Relaxed structures from a DFT study of the etch step (*Si)GeF3 → *SiF + GeF2(g) (GeF2 leaving) on Si(111), with one H on each top Si atom

They can include metastable forms, forms that only their symmetry keeps from distorting, and reference structures, such as a clean host or a free molecule. Many lattices were held, and may come from another functional. Learned potentials proposed many of the starting structures, and made any amorphous part.

A slab (3 F, 1 Ge, 17 H and 54 Si atoms), relaxed in r2SCAN+rVV10 with the first 27 atoms held:
75
Lattice="11.531 0 0 -5.7655 9.9861 0 0 0 27.5" pbc="T T F"
H 1.922 1.11 6
H 5.765 1.11 6
H 9.609 1.11 6
H 0 4.438 6
H 3.844 4.438 6
H 7.687 4.438 6
H -1.922 7.767 6
H 1.922 7.767 6
H 5.766 7.767 6
Si 1.922 1.11 7.496
Si 5.765 1.11 7.496
Si 9.609 1.11 7.496
Si 0 4.438 7.496
Si 3.844 4.438 7.496
Si 7.687 4.438 7.496
Si -1.922 7.767 7.496
Si 1.922 7.767 7.496
Si 5.766 7.767 7.496
Si 0 0 8.28
Si 3.844 0 8.28
Si 7.687 0 8.28
Si -1.922 3.329 8.28
Si 1.922 3.329 8.28
Si 5.766 3.329 8.28
Si -3.844 6.657 8.28
Si 0 6.657 8.28
Si 3.844 6.657 8.28
Si -0.001 0.004 10.627
Si 3.844 0.005 10.633
Si 7.687 -0.001 10.627
Si -1.919 3.326 10.627
Si 1.923 3.324 10.635
Si 5.763 3.322 10.63
Si -3.841 6.662 10.618
Si -0.001 6.657 10.627
Si 3.839 6.66 10.627
Si 0.001 2.219 11.43
Si 3.843 2.223 11.446
Si 7.691 2.218 11.41
Si -1.926 5.547 11.4
Si 1.922 5.543 11.416
Si 5.767 5.548 11.384
Si -3.845 8.877 11.405
Si 0 8.876 11.413
Si 3.844 8.878 11.412
Si -1.929 5.551 13.741
Si 5.785 5.558 13.726
Si -3.843 8.879 13.748
Si 0.005 2.219 13.786
Si 3.845 2.197 13.82
Si 7.69 2.213 13.757
Si 1.897 5.55 13.775
Si -0.002 8.874 13.76
Si 3.844 8.877 13.762
Si 5.788 1.095 14.545
Si 9.61 1.109 14.528
Si -0.027 4.442 14.537
Si 7.69 4.433 14.51
Si 3.856 4.457 14.457
Si -1.927 7.765 14.515
Si 1.922 7.772 14.526
Si 5.77 7.768 14.513
Si 1.91 1.09 14.56
H 1.895 1.005 16.044
H 5.836 1.063 16.033
H 9.597 1.103 16.023
H -0.093 4.495 16.023
H 7.68 4.451 16.005
H 5.778 7.747 16.007
H -1.932 7.758 16.009
H 1.921 7.773 16.022
F 3.967 4.606 16.121
F 1.758 3.351 17.181
F 4.07 2.18 17.481
Ge 3.266 3.642 18.063

A slab (3 F, 1 Ge, 17 H and 54 Si atoms), relaxed in r2SCAN+rVV10 with the first 27 atoms held:
75
Lattice="11.531 0 0 -5.7655 9.9861 0 0 0 27.5" pbc="T T F"
H 1.922 1.11 6
H 5.765 1.11 6
H 9.609 1.11 6
H 0 4.438 6
H 3.844 4.438 6
H 7.687 4.438 6
H -1.922 7.767 6
H 1.922 7.767 6
H 5.766 7.767 6
Si 1.922 1.11 7.496
Si 5.765 1.11 7.496
Si 9.609 1.11 7.496
Si 0 4.438 7.496
Si 3.844 4.438 7.496
Si 7.687 4.438 7.496
Si -1.922 7.767 7.496
Si 1.922 7.767 7.496
Si 5.766 7.767 7.496
Si 0 0 8.28
Si 3.844 0 8.28
Si 7.687 0 8.28
Si -1.922 3.329 8.28
Si 1.922 3.329 8.28
Si 5.766 3.329 8.28
Si -3.844 6.657 8.28
Si 0 6.657 8.28
Si 3.844 6.657 8.28
Si -1.922 3.33 10.627
Si 1.917 3.331 10.627
Si 5.77 3.334 10.63
Si -0.001 6.659 10.628
Si 3.848 6.659 10.635
Si 7.683 6.654 10.633
Si -1.925 9.98 10.619
Si 1.925 9.985 10.627
Si 5.761 9.984 10.627
Si -0.001 2.218 11.412
Si 3.844 2.217 11.384
Si 7.69 2.217 11.411
Si -1.921 5.548 11.413
Si 1.926 5.55 11.417
Si 5.762 5.546 11.446
Si -3.846 8.877 11.407
Si -0.001 8.88 11.402
Si 3.844 8.875 11.428
Si 3.844 2.196 13.727
Si -0.006 8.88 13.745
Si -0.001 2.219 13.762
Si 7.694 2.221 13.758
Si -1.921 5.551 13.76
Si 1.908 5.568 13.775
Si 5.784 5.558 13.82
Si -3.847 8.874 13.751
Si 3.846 8.872 13.783
Si 1.922 1.106 14.514
Si 5.771 1.111 14.512
Si 9.61 1.109 14.528
Si -0.004 4.436 14.527
Si 3.833 4.418 14.458
Si 7.711 4.426 14.546
Si -1.923 7.773 14.516
Si 1.907 7.788 14.539
Si 5.774 7.786 14.561
H 1.944 1.111 16.008
H 5.75 1.112 16.006
H 9.609 1.123 16.022
H -0.007 4.436 16.022
H 7.763 4.402 16.034
H -1.92 7.778 16.011
H 1.838 7.815 16.024
H 5.83 7.838 16.046
F 3.758 4.247 16.121
F 3.729 6.765 17.242
F 5.916 5.363 17.485
Ge 4.255 5.298 18.084
